Relaxed point defects in HfMg4O6 (C2)

Each is one defect in a periodic cell, named by the atoms that it adds and removes. Nearby atoms may have rearranged, and its site needn't be the most stable one. Unless it was free, the lattice is the bulk crystal's, which may come from another functional.

One Mg vacancy (Hf8Mg31O48, charge -2), loosely relaxed in r2SCAN:
87
Lattice="-3.5335 0 9.8417 10.5152 0 -0.0303 3.4909 9.0385 4.9057" pbc="T T T"
O 3.608 1.659 1.215
O 8.865 1.651 1.225
O 0.725 0.03 1.279
O 5.994 0.021 1.266
Mg 7.002 1.435 2.432
Mg 1.773 1.47 2.419
Mg 9.634 3.125 2.435
Mg 4.357 3.092 2.472
Mg 1.788 4.471 2.474
O 2.711 0.094 3.488
O 8.03 0.021 3.582
O 5.146 1.593 3.65
O 7.802 2.874 3.631
O 5.383 4.531 3.589
O 10.664 4.523 3.596
O -0.121 1.64 3.658
O 2.569 2.872 3.659
O 7.748 6.135 3.665
O 2.531 6.169 3.674
Hf 3.49 1.347 4.903
Hf 8.748 1.535 4.887
Mg 0.903 2.971 4.909
Mg 6.078 2.97 4.896
Hf 6.108 6.039 4.896
Hf 11.387 6.04 4.878
Mg 3.49 7.516 4.903
Mg 8.748 7.481 4.887
O 7.103 1.64 6.148
O 4.411 2.871 6.146
O 9.694 2.873 6.144
O 9.747 6.135 6.11
O 4.45 6.169 6.132
O 7.055 7.389 6.146
O -1.049 0.021 6.223
O 1.834 1.594 6.156
O 1.596 4.531 6.216
O 6.832 4.523 6.178
O 12.321 7.394 6.153
O 4.27 0.095 6.318
Mg 2.625 3.093 7.333
Mg 7.862 3.126 7.34
Mg 5.194 4.47 7.331
Mg 10.509 7.602 7.333
Mg -0.019 1.435 7.373
Mg 5.207 1.47 7.388
Mg -0.017 4.507 7.4
Mg 2.6 5.952 7.413
Mg 7.762 5.982 7.432
Mg 5.271 7.64 7.374
Mg 7.887 8.929 7.388
Mg 2.627 8.992 7.373
O 5.95 6.044 8.449
O 8.784 7.405 8.43
O 0.988 0.021 8.539
O 6.256 0.03 8.526
O 3.602 4.536 8.518
O 8.852 4.554 8.502
O -1.884 1.652 8.58
O 3.374 1.661 8.59
O 0.779 2.878 8.552
O 6.04 2.887 8.552
O 0.748 6.135 8.581
O 3.432 7.42 8.564
Hf 1.724 1.535 9.824
Hf 6.981 1.544 9.809
Mg -0.888 3.041 9.833
Mg 4.336 3.041 9.815
Hf 4.489 6.14 9.81
Hf 9.473 6.14 9.809
Mg 1.724 7.455 9.823
O 2.669 2.878 11.095
O 7.923 2.886 11.064
O -0.153 4.534 11.129
O 5.11 4.553 11.115
O 2.699 6.135 11.066
O 10.531 7.42 11.052
O 8.012 6.043 11.168
O 5.179 7.405 11.187
Mg 3.464 4.508 12.248
Mg 0.848 5.952 12.234
Mg 6.202 5.982 12.182
Mg 8.693 7.64 12.241
Mg 6.076 8.928 12.229
Mg 3.453 7.602 12.283
Mg 0.82 8.992 12.275
O 1.641 7.395 13.462
O 6.907 7.39 13.469

One Hf vacancy (Hf7Mg32O48, charge -4), loosely relaxed in r2SCAN:
87
Lattice="-3.5335 0 9.8417 10.5152 0 -0.0303 3.4909 9.0385 4.9057" pbc="T T T"
O 3.598 1.606 1.236
O 5.964 0.016 1.288
O 8.655 1.622 1.404
Mg 9.787 3.017 2.199
Mg 9.577 0.122 2.28
Mg 1.666 1.425 2.337
Mg 4.345 3.108 2.442
Mg 6.99 1.467 2.461
Mg 7.016 4.425 2.475
Mg 1.771 4.469 2.455
O 8.015 0.009 3.614
O 5.137 1.621 3.645
O 5.369 4.558 3.617
O 10.665 4.57 3.6
O 2.527 6.118 3.63
O -0.12 1.656 3.657
O 2.577 2.859 3.668
O 7.722 2.904 3.718
O 7.76 6.155 3.654
Hf 3.493 1.5 4.903
Hf 8.749 1.581 4.888
Mg 0.874 2.995 4.858
Hf 6.072 6.079 4.921
Hf 11.431 6.081 4.857
Mg 8.751 7.512 4.89
Mg 3.493 7.866 4.906
Mg 6.11 2.994 4.95
O 4.408 2.858 6.142
O 9.777 2.904 6.062
O 9.743 6.154 6.125
O 12.307 7.43 6.136
O -1.03 0.009 6.195
O 1.849 1.623 6.165
O 7.104 1.655 6.154
O 1.617 4.558 6.193
O 6.838 4.569 6.179
O 4.46 6.118 6.18
O 7.076 7.384 6.161
O 4.282 8.942 6.371
Mg -0.003 1.465 7.348
Mg -0.031 4.426 7.335
Mg 7.875 5.926 7.331
Mg 2.617 5.996 7.348
Mg 10.497 7.636 7.345
Mg 7.832 8.978 7.324
Mg 2.641 3.111 7.367
Mg 5.217 4.468 7.354
Mg 5.174 7.618 7.436
Mg -2.591 0.12 7.531
Mg 5.321 1.423 7.472
Mg 7.716 3.017 7.579
O -1.668 1.621 8.405
O 5.956 3.018 8.428
O 1.023 0.017 8.523
O 0.865 2.905 8.529
O 8.872 4.516 8.479
O 3.576 4.561 8.497
O 0.75 6.134 8.541
O 8.677 7.363 8.532
O 6.27 9.027 8.537
O 3.385 1.608 8.575
O 5.99 6.152 8.584
O 3.397 7.343 8.63
Hf 1.725 1.596 9.828
Mg -1.156 2.795 9.841
Mg 4.609 2.795 9.809
Hf 4.323 5.979 9.832
Hf 9.647 5.979 9.792
Mg 1.726 7.547 9.825
Mg 6.983 7.48 9.811
O 7.978 6.153 11.038
O 10.572 7.343 10.992
O 2.587 2.906 11.121
O 5.097 4.516 11.143
O 2.704 6.134 11.11
O 5.291 7.364 11.09
O 7.697 9.027 11.085
O 8.012 3.02 11.192
O -0.121 4.56 11.155
Mg 8.795 7.618 12.186
Mg 6.091 5.926 12.292
Mg 0.836 5.996 12.304
Mg 3.471 7.637 12.277
Mg 6.136 8.979 12.298
O 9.686 8.941 13.253
O 1.662 7.43 13.486
O 6.892 7.385 13.46

One interstitial O atom (Hf8Mg32O49, charge -2), loosely relaxed in r2SCAN:
89
Lattice="-3.5335 0 9.8417 10.5152 0 -0.0303 3.4909 9.0385 4.9057" pbc="T T T"
O 8.875 1.636 1.238
O 0.743 0.028 1.298
O 3.528 2.035 1.281
O 6.193 0.022 1.384
Mg 1.882 1.475 2.329
Mg 6.998 1.461 2.419
Mg 9.644 3.118 2.415
Mg 4.466 3.197 2.42
Mg 1.77 4.488 2.453
Mg 7.003 4.461 2.454
O 2.79 0.015 3.562
O 8.063 0.014 3.612
O 5.16 1.659 3.641
O 2.544 2.925 3.644
O 7.807 2.888 3.635
O 5.395 4.545 3.613
O 10.653 4.56 3.579
O -0.125 1.652 3.657
O 2.52 6.176 3.667
O 7.772 6.175 3.678
Hf 3.498 1.56 4.846
Hf 8.742 1.536 4.871
Mg 0.875 3.015 4.866
Mg 6.116 2.971 4.909
Hf 11.384 6.075 4.893
Mg 3.507 7.519 4.921
Mg 8.721 7.513 4.947
Hf 6.122 6.044 4.952
O 7.413 8.927 5.366
O 7.096 1.599 6.141
O 1.858 1.706 6.058
O 9.674 2.905 6.117
O -1.052 0.032 6.186
O 4.257 0.014 6.161
O 4.431 2.864 6.157
O 6.834 4.415 6.201
O 1.591 4.556 6.208
O 4.406 6.107 6.167
O 9.747 6.144 6.16
O 12.343 7.399 6.152
O 6.921 7.022 6.424
Mg 0.044 1.476 7.243
Mg 7.857 3.061 7.326
Mg 7.897 8.858 7.282
Mg 5.201 1.435 7.369
Mg 2.567 3.06 7.405
Mg 5.216 4.427 7.367
Mg -0.008 4.47 7.375
Mg 2.635 5.944 7.357
Mg 5.237 7.581 7.388
Mg 10.545 7.642 7.353
Mg 2.639 9.018 7.374
Mg 7.856 5.818 7.468
O 1.046 0.111 8.116
O 6.249 0.022 8.516
O 3.37 1.581 8.537
O 0.754 2.885 8.51
O 3.597 4.513 8.528
O 8.902 4.53 8.529
O -1.915 1.65 8.575
O 6.013 2.864 8.558
O 5.992 6.054 8.645
O 0.774 6.169 8.592
O 3.438 7.383 8.569
O 8.677 7.372 8.56
Hf 1.505 1.359 9.842
Hf 6.974 1.554 9.815
Mg 4.235 2.896 9.822
Mg -0.911 3.065 9.779
Hf 4.357 6.007 9.845
Hf 9.656 6.102 9.838
Mg 1.767 7.534 9.836
Mg 6.985 7.495 9.804
O 5.333 7.354 11.037
O 2.657 2.884 11.099
O 7.883 2.926 11.054
O 2.703 6.174 11.109
O 7.98 6.168 11.07
O 10.571 7.453 11.075
O 5.081 4.533 11.157
O -0.149 4.676 11.161
Mg 6.191 9.013 12.239
Mg 0.867 6.007 12.31
Mg 6.102 5.974 12.285
Mg 8.746 7.639 12.27
Mg 3.498 7.67 12.293
Mg 0.862 9.023 12.305
O 1.642 7.402 13.515
O 6.914 7.405 13.47

One interstitial O atom (Hf8Mg32O49, charge -1, atomic moments summing to 0.9 μB), loosely relaxed in r2SCAN:
89
Lattice="-3.5335 0 9.8417 10.5152 0 -0.0303 3.4909 9.0385 4.9057" pbc="T T T"
O 8.866 1.625 1.229
O 0.738 0.025 1.311
O 3.579 1.743 1.318
Mg 6.958 1.446 2.422
Mg 1.779 1.458 2.429
Mg 4.435 3.132 2.409
Mg 9.627 3.112 2.419
Mg 1.764 4.475 2.457
Mg 7.003 4.473 2.459
O 2.764 0.026 3.618
O 8.024 0.024 3.597
O 2.559 2.916 3.63
O 7.797 2.889 3.616
O 5.406 4.564 3.626
O 10.658 4.55 3.586
O -0.124 1.647 3.654
O 5.167 1.664 3.654
O 2.529 6.158 3.672
O 7.79 6.163 3.676
O 7.346 8.746 4.83
Hf 8.723 1.546 4.866
Hf 3.503 1.575 4.879
Mg 0.871 3.017 4.874
Mg 6.118 3.027 4.907
Hf 6.141 6.115 4.947
Hf 11.416 6.054 4.903
Mg 3.505 7.52 4.927
Mg 8.794 7.412 4.99
O 7.093 1.641 6.145
O 1.868 1.735 6.064
O 9.664 2.929 6.104
O -1.069 0.044 6.182
O 4.288 0.022 6.174
O 4.443 2.888 6.173
O 6.848 4.515 6.214
O 1.604 4.556 6.226
O 4.449 6.147 6.176
O 9.765 6.128 6.179
O 12.335 7.404 6.157
O 9.528 9.036 6.256
O 6.99 7.235 6.421
Mg -0.022 1.529 7.245
Mg 5.254 1.449 7.346
Mg 7.861 3.101 7.343
Mg 7.833 8.957 7.314
Mg 2.591 3.081 7.393
Mg -0.016 4.486 7.382
Mg 5.219 4.461 7.363
Mg 2.62 5.957 7.388
Mg 5.217 7.602 7.424
Mg 10.497 7.637 7.38
Mg 2.608 9.008 7.366
Mg 7.825 5.88 7.482
O 1.075 0.206 8.022
O 6.257 0.022 8.516
O 3.606 4.526 8.533
O 8.892 4.527 8.535
O 3.363 1.586 8.564
O -1.9 1.651 8.573
O 0.75 2.881 8.558
O 6.027 2.875 8.561
O 6.001 6.088 8.627
O 0.77 6.163 8.599
O 3.429 7.392 8.585
O 8.688 7.377 8.587
Hf 1.576 1.371 9.767
Hf 6.977 1.552 9.814
Mg 4.266 2.925 9.825
Mg -0.895 3.001 9.837
Hf 9.648 6.06 9.834
Mg 1.751 7.527 9.848
Mg 7.001 7.504 9.815
Hf 4.364 6.022 9.854
O 2.627 2.844 11.061
O 7.913 2.898 11.066
O 5.079 4.524 11.148
O 2.717 6.176 11.118
O 7.989 6.152 11.088
O 5.354 7.354 11.058
O 10.57 7.408 11.083
O -0.149 4.573 11.154
Mg 6.245 8.967 12.245
Mg 0.865 5.969 12.316
Mg 6.114 5.958 12.292
Mg 8.78 7.627 12.266
Mg 3.507 7.686 12.303
Mg 0.866 9.009 12.31
O 1.624 7.395 13.5
O 6.912 7.401 13.494

One interstitial Mg atom (Hf8Mg33O48, charge +1, atomic moments summing to 0.7 μB), relaxed in r2SCAN:
89
Lattice="-3.5335 0 9.8417 10.5152 0 -0.0303 3.4909 9.0385 4.9057" pbc="T T T"
O 0.764 0.054 1.241
O 8.9 1.64 1.204
O 3.617 1.657 1.218
O 6.002 0.046 1.256
Mg 1.829 1.492 2.341
Mg 7.022 1.465 2.385
Mg 9.681 3.134 2.385
Mg 4.403 3.151 2.394
O 2.664 0.052 3.628
O 8.026 0.067 3.551
O 5.166 1.65 3.605
O 2.592 2.906 3.609
O 7.83 2.909 3.595
O 5.415 4.562 3.566
O 10.677 4.551 3.554
O 2.534 6.185 3.616
O 7.801 6.182 3.615
O -0.026 1.564 3.721
Hf 11.398 6.084 4.847
Mg 0.882 0.036 4.878
Hf 3.586 1.603 4.87
Hf 8.694 1.603 4.853
Mg 0.882 3.074 4.877
Mg 6.14 3.056 4.861
Hf 6.141 6.081 4.862
Mg 3.512 7.534 4.858
Mg 8.771 7.534 4.866
O 1.791 1.563 6.032
O -0.899 0.052 6.127
O 7.114 1.649 6.118
O 4.451 2.909 6.128
O 9.688 2.905 6.115
O 4.481 6.181 6.108
O 9.748 6.184 6.108
O 7.067 7.435 6.131
O 12.347 7.416 6.115
O 4.255 0.068 6.173
O 1.605 4.55 6.169
O 6.867 4.561 6.157
Mg 13.102 9.022 7.232
Mg 5.258 1.465 7.339
Mg 2.599 3.134 7.338
Mg 7.878 3.151 7.329
Mg -0.007 4.518 7.331
Mg 5.251 4.501 7.325
Mg 7.868 5.991 7.326
Mg 5.254 7.633 7.276
Mg 10.507 7.659 7.308
Mg 7.867 9.002 7.32
Mg -0.067 1.492 7.416
Mg 2.653 5.994 7.371
O 3.615 4.498 8.418
O 6.279 0.046 8.468
O 1 0.054 8.513
O 3.38 1.64 8.519
O -1.853 1.657 8.536
O 0.802 2.909 8.531
O 6.065 2.904 8.516
O 8.899 4.578 8.473
O 0.775 6.193 8.542
O 6.018 6.183 8.505
O 8.67 7.441 8.517
O 3.489 7.642 8.566
Hf 1.741 1.557 9.798
Hf 7.004 1.556 9.767
Mg -0.885 3.044 9.798
Mg 4.373 3.034 9.782
Hf 4.373 6 9.782
Hf 9.631 6.092 9.768
Mg 1.74 7.505 9.779
Mg 7.008 7.506 9.787
O 2.682 2.904 11.049
O 7.944 2.909 11.034
O 7.972 6.193 11.024
O 10.592 7.44 11.018
O 5.259 7.641 11
O 5.133 4.498 11.146
O -0.151 4.577 11.092
O 2.73 6.182 11.061
Mg 3.498 4.501 12.239
Mg 0.879 5.99 12.239
Mg 6.095 5.994 12.194
Mg 8.754 7.659 12.228
Mg 0.878 9.001 12.246
Mg -1.759 4.518 12.263
Mg 3.493 7.633 12.29
Mg 6.159 9.023 12.304
O 1.681 7.435 13.435
O 6.916 7.417 13.42

One interstitial Hf atom (Hf9Mg32O48, charge +3, atomic moments summing to 0.8 μB), loosely relaxed in r2SCAN:
89
Lattice="-3.5335 0 9.8417 10.5152 0 -0.0303 3.4909 9.0385 4.9057" pbc="T T T"
O 3.616 1.589 1.238
O 8.909 1.596 1.206
Mg 7.029 1.41 2.391
Mg 1.836 1.501 2.367
Mg 4.409 3.097 2.398
Mg 9.694 3.072 2.387
Mg 7.036 4.424 2.436
O 10.662 4.485 3.55
O 5.171 1.594 3.624
O 2.589 2.857 3.635
O 7.856 2.856 3.584
O 5.405 4.488 3.557
O 2.516 6.108 3.604
O 7.814 6.114 3.586
O -0.012 1.47 3.712
Hf 6.151 6.009 4.843
Hf 11.388 6.01 4.845
Mg 3.453 7.445 4.791
Hf 8.697 1.548 4.857
Hf 3.584 1.568 4.89
Mg 0.876 3.008 4.885
Mg 6.142 3.002 4.86
Mg 8.789 7.482 4.853
O 1.785 1.473 6.043
O 7.115 1.597 6.118
O 9.692 2.835 6.114
O 4.353 6.014 6.135
O 9.75 6.115 6.106
O 12.341 7.364 6.106
O 4.439 2.85 6.158
O 1.601 4.476 6.178
O 6.86 4.522 6.177
O 7.166 7.402 6.166
O 4.254 9.015 6.17
O 9.521 9.034 6.165
Hf 5.311 7.535 7.159
Mg 13.05 8.989 7.205
Mg 5.257 1.384 7.334
Mg 7.889 3.093 7.319
Mg 0.003 4.426 7.344
Mg 5.231 4.373 7.318
Mg 2.567 5.907 7.34
Mg 8.006 5.899 7.263
Mg 10.511 7.595 7.308
Mg -0.067 1.424 7.422
Mg 2.574 3.058 7.354
Mg 7.955 8.986 7.382
O -1.857 1.592 8.54
O 3.377 1.593 8.522
O 0.806 2.841 8.538
O 6.046 2.844 8.521
O 3.616 4.511 8.495
O 8.908 4.503 8.47
O 0.784 6.128 8.54
O 5.992 6.127 8.506
O 8.677 7.367 8.522
O 6.17 9.036 8.54
O 11.526 9.037 8.468
O 3.517 7.478 8.572
Hf 7.002 1.53 9.735
Hf 1.73 1.489 9.814
Mg 4.354 2.894 9.791
Mg -0.877 2.982 9.803
Hf 4.328 5.898 9.825
Hf 9.636 6.01 9.774
Mg 1.688 7.47 9.789
Mg 7.056 7.456 9.814
Mg 4.365 9.029 9.806
O 5.243 7.476 10.941
O 7.933 2.847 11.031
O 2.721 6.122 11.027
O 7.966 6.118 11.022
O 10.581 7.371 11.028
O 2.596 9.013 11.023
O 2.694 2.844 11.051
O -0.155 4.506 11.093
O 5.119 4.516 11.089
O 7.73 9.036 11.072
Mg 8.752 7.59 12.218
Mg 0.871 8.939 12.239
Mg -1.762 4.47 12.266
Mg 0.853 5.912 12.256
Mg 6.112 5.937 12.251
Mg 3.47 7.572 12.308
Mg 6.17 8.972 12.319
O 1.668 7.367 13.441
O 6.922 7.363 13.42
O 4.497 9.021 13.414
O 9.769 9.025 13.383

O in place of one Mg atom (Hf8Mg31O49, charge +2), loosely relaxed in r2SCAN:
88
Lattice="-3.5335 0 9.8417 10.5152 0 -0.0303 3.4909 9.0385 4.9057" pbc="T T T"
O 3.586 1.615 1.245
O 8.866 1.612 1.24
O 0.727 0.014 1.298
Mg 1.748 1.441 2.438
Mg 7.001 1.441 2.449
Mg 4.374 3.115 2.444
Mg 9.633 3.216 2.427
Mg 7.062 4.512 2.518
O 8.022 0.015 3.589
O -0.118 1.612 3.647
O 5.162 1.615 3.642
O 2.581 2.853 3.635
O 7.808 2.896 3.644
O 5.37 4.538 3.612
O 2.45 6.198 3.623
O 10.738 4.435 3.663
O 7.63 6.199 3.735
Hf 3.519 1.544 4.874
Hf 8.755 1.548 4.871
Mg 0.88 2.909 4.885
Mg 6.13 2.984 4.899
Hf 11.383 5.873 4.879
Mg 3.424 7.547 4.895
Mg 8.623 7.5 4.941
Hf 6.012 6.028 4.964
O 7.101 1.627 6.147
O 9.696 2.871 6.143
O 9.727 6.16 6.065
O 12.287 7.379 6.107
O -1.018 0.025 6.236
O 4.223 0.005 6.208
O 1.849 1.624 6.156
O 4.433 2.869 6.17
O 1.615 4.527 6.218
O 6.827 4.536 6.221
O 4.402 6.15 6.204
O 7 7.382 6.204
O 9.466 9.033 6.152
Mg 5.263 1.443 7.349
Mg 7.865 3.101 7.35
Mg -0.023 4.404 7.345
Mg 7.864 5.939 7.349
Mg 10.516 7.635 7.281
Mg 7.865 8.982 7.35
Mg 2.607 0.176 7.364
Mg -0.049 1.443 7.38
Mg 2.607 3.107 7.364
Mg 5.24 4.404 7.385
Mg 2.607 5.983 7.365
Mg 5.215 7.635 7.418
Mg 2.608 9.022 7.365
O 0.991 0.005 8.52
O 6.232 0.025 8.493
O 3.601 4.526 8.512
O 8.904 4.536 8.477
O 0.813 6.15 8.525
O 8.73 7.382 8.494
O 6.264 9.034 8.547
O -1.887 1.628 8.583
O 3.365 1.623 8.571
O 0.781 2.869 8.559
O 6.033 2.871 8.556
O 6.002 6.159 8.633
O 3.443 7.38 8.59
Hf 9.719 6.029 9.734
Hf 6.974 1.547 9.828
Mg 4.333 2.908 9.844
Mg -0.916 2.984 9.83
Hf 4.346 5.876 9.821
Mg 1.791 7.547 9.834
Mg 7.107 7.499 9.757
Hf 1.697 1.544 9.855
O 4.992 4.435 11.035
O 8.101 6.199 10.963
O 10.614 7.394 11.029
O 2.634 2.853 11.093
O 7.921 2.895 11.055
O -0.155 4.538 11.118
O 2.763 6.198 11.106
O 5.45 7.368 11.305
Mg 8.857 7.655 12.139
Mg 8.669 4.513 12.183
Mg 0.841 5.947 12.286
O 6.096 6.522 12.271
Mg 0.84 9.031 12.284
Mg 3.338 7.655 12.401
O 6.747 7.368 13.234
O 1.583 7.395 13.511

O in place of one Mg atom (Hf8Mg31O49, charge -2), loosely relaxed in r2SCAN:
88
Lattice="-3.5335 0 9.8417 10.5152 0 -0.0303 3.4909 9.0385 4.9057" pbc="T T T"
O 3.595 1.592 1.243
O 8.865 1.605 1.245
O 0.737 0.011 1.311
Mg 7.014 1.434 2.443
Mg 9.633 3.242 2.43
Mg 1.751 1.431 2.451
Mg 4.386 3.079 2.452
Mg 7.06 4.538 2.509
O 8.025 0.015 3.591
O 2.592 2.83 3.638
O 5.376 4.513 3.628
O 2.526 6.135 3.639
O -0.111 1.618 3.66
O 5.154 1.601 3.665
O 7.802 2.886 3.653
O 10.747 4.43 3.664
O 7.634 6.179 3.714
Hf 11.316 6.024 4.789
Mg 8.753 7.434 4.836
Hf 3.486 1.495 4.917
Hf 8.764 1.535 4.877
Mg 0.909 2.985 4.909
Mg 6.11 2.972 4.912
Mg 3.446 7.489 4.919
Hf 6.076 6.042 4.95
O 7.093 1.628 6.148
O 9.713 6.106 6.131
O 12.318 7.374 6.137
O -1.08 0.039 6.236
O 1.853 1.659 6.169
O 4.438 2.853 6.175
O 9.696 2.86 6.155
O 1.619 4.521 6.226
O 6.844 4.518 6.226
O 4.431 6.138 6.196
O 7.047 7.379 6.192
O 9.485 9.035 6.198
Mg 0.023 1.413 7.339
Mg -0.001 4.449 7.337
Mg 7.902 5.935 7.34
Mg 10.54 7.601 7.291
Mg 7.876 8.953 7.345
Mg 5.212 1.42 7.383
Mg 2.619 3.116 7.373
Mg 7.872 3.083 7.359
Mg 5.246 4.465 7.413
Mg 2.619 5.946 7.37
Mg 5.206 7.6 7.423
Mg 2.615 8.961 7.374
O 6.236 0.014 8.513
O 3.632 4.537 8.54
O 8.917 4.512 8.488
O 0.822 6.134 8.534
O 3.422 7.367 8.548
O 8.742 7.368 8.511
O 6.279 9.022 8.52
O -1.896 1.616 8.597
O 3.37 1.625 8.574
O 0.782 2.845 8.571
O 6.042 2.857 8.557
O 6.031 6.127 8.572
Hf 1.723 1.491 9.833
Hf 6.961 1.525 9.833
Mg -0.897 2.959 9.827
Mg 4.308 2.972 9.83
Hf 9.728 6.025 9.785
Mg 7.136 7.415 9.791
Mg 1.804 7.491 9.826
Hf 4.439 6.024 9.942
O 4.704 7.967 10.861
O 4.971 4.39 11.035
O 8.164 6.133 10.99
O 10.631 7.386 11.043
O 2.621 2.823 11.101
O 7.93 2.878 11.059
O -0.13 4.495 11.13
O 2.703 6.117 11.123
O 7.722 9.033 11.121
O 5.803 6.987 11.219
Mg 8.685 4.521 12.2
Mg 11.314 8.995 12.241
Mg 0.837 5.935 12.309
Mg 8.676 7.581 12.281
Mg 6.112 8.867 12.305
Mg 3.353 7.622 12.37
O 4.475 9.03 13.45
O 1.591 7.395 13.515
O 6.996 7.526 13.596

O in place of one Mg atom (Hf8Mg31O49, charge -4), loosely relaxed in r2SCAN:
88
Lattice="-3.5335 0 9.8417 10.5152 0 -0.0303 3.4909 9.0385 4.9057" pbc="T T T"
O 3.642 1.769 1.079
O 0.702 0.044 1.225
O 6.063 0.013 1.204
O 8.859 1.641 1.225
Mg 1.884 1.501 2.182
Mg 7.024 1.438 2.4
Mg 9.631 3.086 2.425
Mg 4.369 3.023 2.488
Mg 1.828 4.426 2.475
O 2.846 0.152 3.011
O 8.03 0.008 3.577
O 5.127 1.491 3.619
O 2.54 2.785 3.603
O 7.78 2.845 3.642
O 5.355 4.486 3.574
O 10.722 4.469 3.619
O -0.159 1.628 3.662
O 2.573 6.146 3.678
O 7.702 5.965 3.835
Hf 3.245 0.988 4.805
Mg 8.772 7.412 4.847
Hf 8.727 1.533 4.886
Mg 5.952 2.842 4.897
Mg 0.922 2.946 4.876
Hf 6.086 5.928 4.95
Hf 11.457 6.023 4.915
Mg 3.519 7.521 4.917
O 9.667 2.882 6.135
O 9.796 6.112 6.123
O 7.107 7.317 6.105
O -1.055 0.021 6.246
O 7.088 1.605 6.151
O 1.8 1.679 6.18
O 4.405 2.871 6.15
O 1.619 4.531 6.216
O 6.814 4.483 6.238
O 4.438 6.184 6.182
O 12.353 7.385 6.173
O 4.278 0.057 6.349
Mg 0.015 1.442 7.329
Mg 2.705 3.108 7.254
Mg 7.843 3.109 7.325
Mg 10.566 7.585 7.329
Mg 5.327 7.663 7.324
Mg 8.044 8.893 7.317
Mg 5.123 1.486 7.371
Mg 0.002 4.494 7.383
Mg 5.188 4.478 7.402
Mg 7.773 5.971 7.44
Mg 2.669 9.003 7.405
Mg 2.65 5.94 7.478
O 8.821 7.394 8.419
O 0.987 0.032 8.543
O 6.245 0.02 8.524
O 0.786 2.898 8.502
O 6.038 2.897 8.542
O 3.587 4.536 8.494
O 8.866 4.554 8.494
O 5.997 6.065 8.455
O -1.903 1.65 8.565
O 3.417 1.715 8.593
O 0.761 6.126 8.601
O 3.395 7.453 8.556
Hf 1.776 1.564 9.757
Hf 6.929 1.555 9.777
Mg -0.867 3.065 9.758
Mg 4.326 3.197 9.812
Hf 9.502 6.139 9.814
Mg 1.753 7.442 9.841
Hf 4.695 6.574 9.915
O 5.495 8.45 9.942
O 7.912 2.908 11.009
O 2.684 2.889 11.095
O 5.172 4.531 11.139
O -0.145 4.551 11.111
O 2.709 6.188 11.096
O 10.536 7.417 11.063
O 8.033 6.023 11.18
O 5.097 7.11 11.754
Mg 5.976 8.791 12.076
Mg 3.492 4.557 12.226
Mg 0.864 5.937 12.241
Mg 11.312 9.007 12.235
Mg 6.305 5.809 12.27
Mg 8.679 7.635 12.274
Mg 3.362 7.57 12.442
O 6.985 7.335 13.526
O 1.633 7.368 13.504

O in place of one Mg atom (Hf8Mg31O49, charge +1, atomic moments summing to 0.9 μB), loosely relaxed in r2SCAN:
88
Lattice="-3.5335 0 9.8417 10.5152 0 -0.0303 3.4909 9.0385 4.9057" pbc="T T T"
O 3.585 1.617 1.245
O 8.863 1.613 1.238
O 0.725 0.018 1.3
Mg 1.744 1.442 2.441
Mg 7.005 1.442 2.446
Mg 4.374 3.115 2.443
Mg 9.632 3.214 2.428
Mg 7.066 4.524 2.522
O 8.023 0.018 3.588
O -0.116 1.614 3.648
O 5.163 1.617 3.642
O 2.582 2.848 3.637
O 7.808 2.895 3.645
O 5.369 4.536 3.61
O 2.452 6.193 3.619
O 10.737 4.436 3.661
O 7.622 6.194 3.74
Hf 3.523 1.543 4.877
Hf 8.758 1.544 4.87
Mg 0.881 2.912 4.884
Mg 6.133 2.989 4.899
Hf 11.388 5.878 4.879
Mg 3.422 7.536 4.899
Mg 8.622 7.486 4.932
Hf 6.011 6.037 4.965
O 7.102 1.627 6.144
O 9.7 2.87 6.144
O 9.725 6.155 6.062
O 12.28 7.388 6.094
O 9.465 9.031 6.149
O -1.015 0.024 6.239
O 4.228 0.011 6.21
O 1.849 1.623 6.157
O 4.435 2.872 6.17
O 1.616 4.524 6.217
O 6.829 4.535 6.225
O 4.398 6.145 6.208
O 6.999 7.388 6.209
Mg 5.267 1.442 7.343
Mg 7.865 3.098 7.35
Mg -0.02 4.416 7.348
Mg 7.865 5.944 7.349
Mg 10.524 7.627 7.276
Mg 7.865 8.976 7.349
Mg 2.607 0.169 7.364
Mg -0.053 1.442 7.386
Mg 2.607 3.106 7.364
Mg 5.235 4.417 7.381
Mg 2.607 5.996 7.364
Mg 5.206 7.627 7.423
Mg 2.608 9.017 7.365
O 0.987 0.01 8.519
O 6.23 0.024 8.49
O 3.598 4.524 8.512
O 8.902 4.535 8.474
O 0.817 6.146 8.521
O 8.731 7.389 8.489
O 6.265 9.032 8.549
O -1.888 1.627 8.585
O 3.365 1.623 8.571
O 0.78 2.872 8.559
O 6.03 2.87 8.555
O 6.005 6.155 8.636
O 3.449 7.388 8.604
Hf 9.719 6.037 9.734
Hf 6.972 1.544 9.828
Mg 4.333 2.912 9.845
Mg -0.919 2.989 9.83
Hf 4.343 5.878 9.819
Mg 1.793 7.537 9.83
Mg 7.108 7.486 9.766
Hf 1.691 1.542 9.852
O 4.993 4.435 11.037
O 8.108 6.194 10.959
O 10.621 7.399 11.028
O 2.632 2.847 11.091
O 7.921 2.895 11.054
O -0.154 4.536 11.118
O 2.762 6.193 11.109
O 5.45 7.373 11.295
Mg 8.852 7.644 12.138
Mg 8.665 4.525 12.178
Mg 0.841 5.951 12.285
O 6.098 6.523 12.27
Mg 0.84 9.024 12.285
Mg 3.345 7.644 12.402
O 6.747 7.373 13.244
O 1.576 7.399 13.512
